Relaxed structures from a DFT study of CH2CCHC adsorbed on Ni/Si-terminated NiSi(111)

They can include metastable forms and reference structures, such as a clean host or a free molecule. Learned potentials proposed many of the starting structures, and made any amorphous part.

A slab (C4H3Ni42Si48), relaxed in rev-vdW-DF2 with the first 51 atoms held:
97
Lattice="12.2077 0 0 -3.6401 9.4845 0 0 0 25" pbc="T T F"
Si 10.925 0.632 6
Si 5.643 3.794 6
Si 0.36 6.955 6
Ni 10.224 2.833 6.214
Ni 4.942 5.995 6.214
Ni -0.341 9.156 6.214
Si 5.426 0.475 6.349
Si 0.144 3.637 6.349
Si 7.069 6.798 6.349
Si 1.746 1.488 6.425
Si 8.671 4.65 6.425
Si 3.389 7.811 6.425
Ni 3.874 2.291 6.56
Ni -1.409 5.453 6.56
Ni 5.516 8.614 6.56
Si 8.455 1.331 6.774
Si 3.172 4.492 6.774
Si -2.11 7.654 6.774
Ni 6.365 2.25 7.511
Ni 1.083 5.412 7.511
Ni 8.008 8.573 7.511
Ni -0.119 1.743 7.78
Ni 6.806 4.905 7.78
Ni 1.523 8.066 7.78
Si 9.998 2.662 8.517
Si 4.716 5.824 8.517
Si -0.567 8.985 8.517
Ni 2.372 1.702 8.731
Ni 9.297 4.863 8.731
Ni 4.015 8.025 8.731
Si 6.102 0.357 8.942
Si 4.499 2.505 8.866
Si 0.82 3.518 8.942
Si -0.783 5.667 8.866
Si 7.745 6.68 8.942
Si 6.142 8.828 8.866
Ni 8.229 1.16 9.077
Ni 2.947 4.321 9.077
Ni -2.336 7.483 9.077
Si 0.603 0.2 9.291
Si 7.528 3.361 9.291
Si 2.246 6.522 9.291
Ni 10.721 1.119 10.028
Ni 5.438 4.28 10.028
Ni 0.156 7.441 10.028
Ni 4.236 0.612 10.296
Ni -1.046 3.773 10.296
Ni 5.879 6.934 10.296
Si 2.147 1.531 11.033
Si 9.072 4.692 11.033
Si 3.789 7.854 11.033
Ni 6.708 0.57 11.233
Ni 8.361 6.909 11.208
Ni 1.431 3.729 11.284
Si 8.845 1.377 11.396
Si 3.585 4.519 11.42
Si -0.077 5.556 11.393
Si -1.694 7.706 11.396
Si 5.174 2.379 11.474
Si 6.793 8.716 11.473
Ni 7.305 3.219 11.617
Ni 2.044 6.342 11.586
Ni -3.262 9.479 11.563
Si -0.336 2.213 11.818
Si 6.616 5.412 11.842
Si 1.301 8.555 11.81
Ni 9.761 3.149 12.541
Ni -1.954 5.757 12.627
Ni 4.516 6.327 12.588
Ni -0.886 9.428 12.732
Ni 4.892 8.965 12.815
Ni 3.286 2.605 12.855
Si 8.095 6.889 13.54
Si 6.509 0.267 13.621
Ni 0.487 5.622 13.618
Ni 5.716 2.545 13.699
Si 1.23 3.42 13.664
Ni 7.328 9.035 13.713
Si 0.857 0.452 13.864
Si 2.581 6.396 13.948
Si 9.422 1.28 14.02
Ni -0.65 2.069 14.042
Si 7.881 3.112 14.02
Si 4.241 4.414 13.991
Ni 1.107 8.184 14.008
Ni 6.468 5.209 14.122
Si -1.012 7.37 14.055
Si 4.206 0.942 14.303
Si -1.308 4.279 14.293
Si 5.752 7.418 14.319
C 9.616 6.444 14.492
C 8.177 4.507 15.28
C 9.524 5.229 15.385
C 7.148 4.823 16.168
H 6.343 4.122 16.396
H 9.78 5.408 16.442
H 7.271 5.655 16.871

A slab (C4H3Ni42Si48), relaxed in rev-vdW-DF2 with the first 51 atoms held:
97
Lattice="12.2077 0 0 -3.6401 9.4845 0 0 0 25" pbc="T T F"
Si 10.925 0.632 6
Si 5.643 3.794 6
Si 0.36 6.955 6
Ni 10.224 2.833 6.214
Ni 4.942 5.995 6.214
Ni -0.341 9.156 6.214
Si 5.426 0.475 6.349
Si 0.144 3.637 6.349
Si 7.069 6.798 6.349
Si 1.746 1.488 6.425
Si 8.671 4.65 6.425
Si 3.389 7.811 6.425
Ni 3.874 2.291 6.56
Ni -1.409 5.453 6.56
Ni 5.516 8.614 6.56
Si 8.455 1.331 6.774
Si 3.172 4.492 6.774
Si -2.11 7.654 6.774
Ni 6.365 2.25 7.511
Ni 1.083 5.412 7.511
Ni 8.008 8.573 7.511
Ni -0.119 1.743 7.78
Ni 6.806 4.905 7.78
Ni 1.523 8.066 7.78
Si 9.998 2.662 8.517
Si 4.716 5.824 8.517
Si -0.567 8.985 8.517
Ni 2.372 1.702 8.731
Ni 9.297 4.863 8.731
Ni 4.015 8.025 8.731
Si 6.102 0.357 8.942
Si 4.499 2.505 8.866
Si 0.82 3.518 8.942
Si -0.783 5.667 8.866
Si 7.745 6.68 8.942
Si 6.142 8.828 8.866
Ni 8.229 1.16 9.077
Ni 2.947 4.321 9.077
Ni -2.336 7.483 9.077
Si 0.603 0.2 9.291
Si 7.528 3.361 9.291
Si 2.246 6.522 9.291
Ni 10.721 1.119 10.028
Ni 5.438 4.28 10.028
Ni 0.156 7.441 10.028
Ni 4.236 0.612 10.296
Ni -1.046 3.773 10.296
Ni 5.879 6.934 10.296
Si 2.147 1.531 11.033
Si 9.072 4.692 11.033
Si 3.789 7.854 11.033
Ni 6.667 0.548 11.319
Ni 1.426 3.742 11.287
Ni 8.348 6.877 11.302
Si 8.846 1.323 11.4
Si 5.207 2.4 11.441
Si -0.151 5.55 11.396
Si -1.723 7.618 11.423
Si 6.86 8.707 11.422
Si 3.591 4.463 11.451
Ni 7.334 3.148 11.56
Ni 2.029 6.322 11.607
Ni -3.213 9.463 11.557
Si -0.314 2.208 11.789
Si 6.596 5.369 11.803
Si 1.267 8.523 11.762
Ni -0.785 9.38 12.541
Ni 9.769 3.096 12.559
Ni 4.492 6.278 12.603
Ni 4.975 8.856 12.679
Ni 3.392 2.472 12.862
Ni -1.946 5.746 12.88
Ni 0.496 5.389 13.543
Ni 2.696 8.088 13.548
Si 1.305 3.167 13.643
Ni 7.471 8.754 13.641
Ni 5.904 2.457 13.723
Si 8.211 6.538 13.716
Si 1.002 0.137 13.874
Si 4.567 0.682 13.928
Si 9.607 1.09 13.913
Si 7.948 3.533 13.855
Si 2.613 5.753 13.903
Si -0.14 7.558 13.888
Ni -0.512 1.804 13.999
Ni 6.382 5.111 14.017
Si 4.351 4.193 14.06
Si 7.314 0.761 14.322
Si -1.112 4 14.269
Si 5.744 7.361 14.325
C 1.148 8.569 14.859
C 3.554 8.719 15.45
C 2.276 8.108 15.609
C 4.786 7.995 15.93
H 2.186 7.209 16.24
H 5.478 8.652 16.48
H 4.523 7.141 16.576

A slab (C4H3Ni42Si48), relaxed in rev-vdW-DF2 with the first 51 atoms held:
97
Lattice="12.2077 0 0 -3.6401 9.4845 0 0 0 25" pbc="T T F"
Si 10.925 0.632 6
Si 5.643 3.794 6
Si 0.36 6.955 6
Ni 10.224 2.833 6.214
Ni 4.942 5.995 6.214
Ni -0.341 9.156 6.214
Si 5.426 0.475 6.349
Si 0.144 3.637 6.349
Si 7.069 6.798 6.349
Si 1.746 1.488 6.425
Si 8.671 4.65 6.425
Si 3.389 7.811 6.425
Ni 3.874 2.291 6.56
Ni -1.409 5.453 6.56
Ni 5.516 8.614 6.56
Si 8.455 1.331 6.774
Si 3.172 4.492 6.774
Si -2.11 7.654 6.774
Ni 6.365 2.25 7.511
Ni 1.083 5.412 7.511
Ni 8.008 8.573 7.511
Ni -0.119 1.743 7.78
Ni 6.806 4.905 7.78
Ni 1.523 8.066 7.78
Si 9.998 2.662 8.517
Si 4.716 5.824 8.517
Si -0.567 8.985 8.517
Ni 2.372 1.702 8.731
Ni 9.297 4.863 8.731
Ni 4.015 8.025 8.731
Si 6.102 0.357 8.942
Si 4.499 2.505 8.866
Si 0.82 3.518 8.942
Si -0.783 5.667 8.866
Si 7.745 6.68 8.942
Si 6.142 8.828 8.866
Ni 8.229 1.16 9.077
Ni 2.947 4.321 9.077
Ni -2.336 7.483 9.077
Si 0.603 0.2 9.291
Si 7.528 3.361 9.291
Si 2.246 6.522 9.291
Ni 10.721 1.119 10.028
Ni 5.438 4.28 10.028
Ni 0.156 7.441 10.028
Ni 4.236 0.612 10.296
Ni -1.046 3.773 10.296
Ni 5.879 6.934 10.296
Si 2.147 1.531 11.033
Si 9.072 4.692 11.033
Si 3.789 7.854 11.033
Ni 6.733 0.539 11.224
Ni 1.416 3.704 11.274
Ni 8.371 6.899 11.26
Si 8.873 1.343 11.439
Si 3.543 4.492 11.399
Si -1.706 7.658 11.436
Si 5.196 2.362 11.464
Si -0.128 5.522 11.513
Si 6.789 8.681 11.547
Ni 0.355 0.003 11.601
Ni 7.322 3.168 11.596
Ni 2.013 6.322 11.552
Si 6.677 5.389 11.731
Si -0.336 2.219 11.779
Si 1.276 8.564 11.776
Ni 4.559 6.266 12.425
Ni -0.84 9.471 12.546
Ni 9.785 3.129 12.624
Ni 3.314 2.615 12.809
Ni -1.99 5.79 12.947
Ni 4.848 8.878 12.909
Si 6.488 0.359 13.598
Ni 5.689 2.549 13.726
Ni 0.505 5.933 13.69
Si 8.11 6.575 13.682
Si 2.684 6.876 13.683
Si 1.387 2.922 13.828
Ni 6.446 4.965 13.88
Ni 7.205 8.729 13.855
Si 9.425 1.194 14.024
Ni -0.578 1.792 13.951
Si 7.83 3.144 13.985
Si 4.231 4.416 13.951
Ni 1.047 8.382 13.977
Si -2.843 9.44 13.979
Si -1.114 7.632 14.077
Si 4.106 1.026 14.298
Si -0.874 4.139 14.322
Si 5.562 7.082 14.388
C 0.957 4.397 14.914
C 3.243 5.625 15.088
C 1.805 5.382 15.486
C 4.28 6.495 15.853
H 1.421 6.006 16.304
H 3.812 7.379 16.322
H 4.835 5.94 16.625

A slab (C4H3Ni42Si48), relaxed in rev-vdW-DF2 with the first 51 atoms held:
97
Lattice="12.2077 0 0 -3.6401 9.4845 0 0 0 25" pbc="T T F"
Si 10.925 0.632 6
Si 5.643 3.794 6
Si 0.36 6.955 6
Ni 10.224 2.833 6.214
Ni 4.942 5.995 6.214
Ni -0.341 9.156 6.214
Si 5.426 0.475 6.349
Si 0.144 3.637 6.349
Si 7.069 6.798 6.349
Si 1.746 1.488 6.425
Si 8.671 4.65 6.425
Si 3.389 7.811 6.425
Ni 3.874 2.291 6.56
Ni -1.409 5.453 6.56
Ni 5.516 8.614 6.56
Si 8.455 1.331 6.774
Si 3.172 4.492 6.774
Si -2.11 7.654 6.774
Ni 6.365 2.25 7.511
Ni 1.083 5.412 7.511
Ni 8.008 8.573 7.511
Ni -0.119 1.743 7.78
Ni 6.806 4.905 7.78
Ni 1.523 8.066 7.78
Si 9.998 2.662 8.517
Si 4.716 5.824 8.517
Si -0.567 8.985 8.517
Ni 2.372 1.702 8.731
Ni 9.297 4.863 8.731
Ni 4.015 8.025 8.731
Si 6.102 0.357 8.942
Si 4.499 2.505 8.866
Si 0.82 3.518 8.942
Si -0.783 5.667 8.866
Si 7.745 6.68 8.942
Si 6.142 8.828 8.866
Ni 8.229 1.16 9.077
Ni 2.947 4.321 9.077
Ni -2.336 7.483 9.077
Si 0.603 0.2 9.291
Si 7.528 3.361 9.291
Si 2.246 6.522 9.291
Ni 10.721 1.119 10.028
Ni 5.438 4.28 10.028
Ni 0.156 7.441 10.028
Ni 4.236 0.612 10.296
Ni -1.046 3.773 10.296
Ni 5.879 6.934 10.296
Si 2.147 1.531 11.033
Si 9.072 4.692 11.033
Si 3.789 7.854 11.033
Ni 6.731 0.561 11.241
Ni 1.433 3.727 11.246
Ni 8.351 6.881 11.258
Si 8.879 1.352 11.389
Si 5.16 2.385 11.428
Si 3.565 4.529 11.42
Si -1.698 7.644 11.429
Si -0.097 5.535 11.521
Si 6.84 8.704 11.457
Ni 7.313 3.167 11.555
Ni 2.044 6.365 11.616
Ni -3.235 9.481 11.589
Si 1.321 8.561 11.725
Si -0.321 2.219 11.796
Si 6.6 5.379 11.772
Ni 9.754 3.132 12.571
Ni 4.472 6.304 12.599
Ni -0.816 9.44 12.618
Ni 3.297 2.597 12.846
Ni 4.953 8.925 12.766
Ni -2.017 5.735 12.859
Ni 5.699 2.626 13.631
Si 1.274 3.375 13.637
Si 6.873 0.659 13.672
Si 8.154 6.62 13.66
Ni 7.35 8.839 13.714
Ni 0.518 5.607 13.754
Ni 1.028 7.998 13.798
Si 7.852 3.265 13.934
Ni 6.397 5.044 13.945
Si 0.913 0.063 13.95
Si 9.489 1.212 14.001
Ni -0.524 1.855 13.994
Si 4.148 4.409 13.975
Si -1.138 7.478 14.044
Si 4.374 0.839 14.172
Si -1.062 4.071 14.245
Si 2.667 6.405 14.275
Si 5.755 7.289 14.3
C 2.047 9.218 14.934
C 3.503 7.407 15.671
C 2.94 8.643 15.912
C 4.914 7.134 16.066
H 5.118 6.12 16.442
H 3.361 9.295 16.695
H 5.329 7.88 16.762

A slab (C4H3Ni42Si48), relaxed in rev-vdW-DF2 with the first 51 atoms held:
97
Lattice="12.2077 0 0 -3.6401 9.4845 0 0 0 25" pbc="T T F"
Si 10.925 0.632 6
Si 5.643 3.794 6
Si 0.36 6.955 6
Ni 10.224 2.833 6.214
Ni 4.942 5.995 6.214
Ni -0.341 9.156 6.214
Si 5.426 0.475 6.349
Si 0.144 3.637 6.349
Si 7.069 6.798 6.349
Si 1.746 1.488 6.425
Si 8.671 4.65 6.425
Si 3.389 7.811 6.425
Ni 3.874 2.291 6.56
Ni -1.409 5.453 6.56
Ni 5.516 8.614 6.56
Si 8.455 1.331 6.774
Si 3.172 4.492 6.774
Si -2.11 7.654 6.774
Ni 6.365 2.25 7.511
Ni 1.083 5.412 7.511
Ni 8.008 8.573 7.511
Ni -0.119 1.743 7.78
Ni 6.806 4.905 7.78
Ni 1.523 8.066 7.78
Si 9.998 2.662 8.517
Si 4.716 5.824 8.517
Si -0.567 8.985 8.517
Ni 2.372 1.702 8.731
Ni 9.297 4.863 8.731
Ni 4.015 8.025 8.731
Si 6.102 0.357 8.942
Si 4.499 2.505 8.866
Si 0.82 3.518 8.942
Si -0.783 5.667 8.866
Si 7.745 6.68 8.942
Si 6.142 8.828 8.866
Ni 8.229 1.16 9.077
Ni 2.947 4.321 9.077
Ni -2.336 7.483 9.077
Si 0.603 0.2 9.291
Si 7.528 3.361 9.291
Si 2.246 6.522 9.291
Ni 10.721 1.119 10.028
Ni 5.438 4.28 10.028
Ni 0.156 7.441 10.028
Ni 4.236 0.612 10.296
Ni -1.046 3.773 10.296
Ni 5.879 6.934 10.296
Si 2.147 1.531 11.033
Si 9.072 4.692 11.033
Si 3.789 7.854 11.033
Ni 6.715 0.559 11.211
Ni 1.453 3.707 11.188
Si 8.852 1.304 11.408
Si 3.581 4.494 11.434
Si -0.061 5.53 11.432
Ni 8.324 6.905 11.394
Si -1.73 7.663 11.383
Si 5.143 2.353 11.537
Si 6.833 8.729 11.474
Ni 0.443 0.063 11.612
Ni 7.299 3.157 11.583
Ni 2.034 6.329 11.587
Si -0.34 2.228 11.844
Si 6.579 5.358 11.793
Si 1.361 8.546 11.79
Ni 9.77 3.09 12.539
Ni 4.476 6.303 12.549
Ni -0.731 9.427 12.503
Ni -1.958 5.682 12.692
Ni 4.946 8.924 12.901
Ni 3.232 2.584 12.982
Si 1.257 3.69 13.506
Si 6.517 0.277 13.602
Ni 7.648 8.677 13.625
Si 1.522 1.136 13.765
Ni 5.681 2.529 13.756
Ni 0.352 5.78 13.754
Si 7.816 3.196 13.949
Si 8.368 6.283 13.893
Si -1.23 7.603 13.911
Si 9.408 1.251 14.004
Ni 6.431 5.017 14.022
Si 2.534 6.402 13.977
Ni 1.062 8.212 13.987
Ni -0.648 1.982 14.147
Si 4.201 4.466 14.096
Si 5.937 7.226 14.092
Si -1.186 4.189 14.235
Si 4.235 0.909 14.46
C 9.205 7.768 14.701
C 0.605 0.709 15.352
C 8.642 8.835 15.447
C 0.113 1.782 16.125
H 7.888 8.644 16.224
H 0.713 2.684 16.26
H 11.589 1.582 16.915
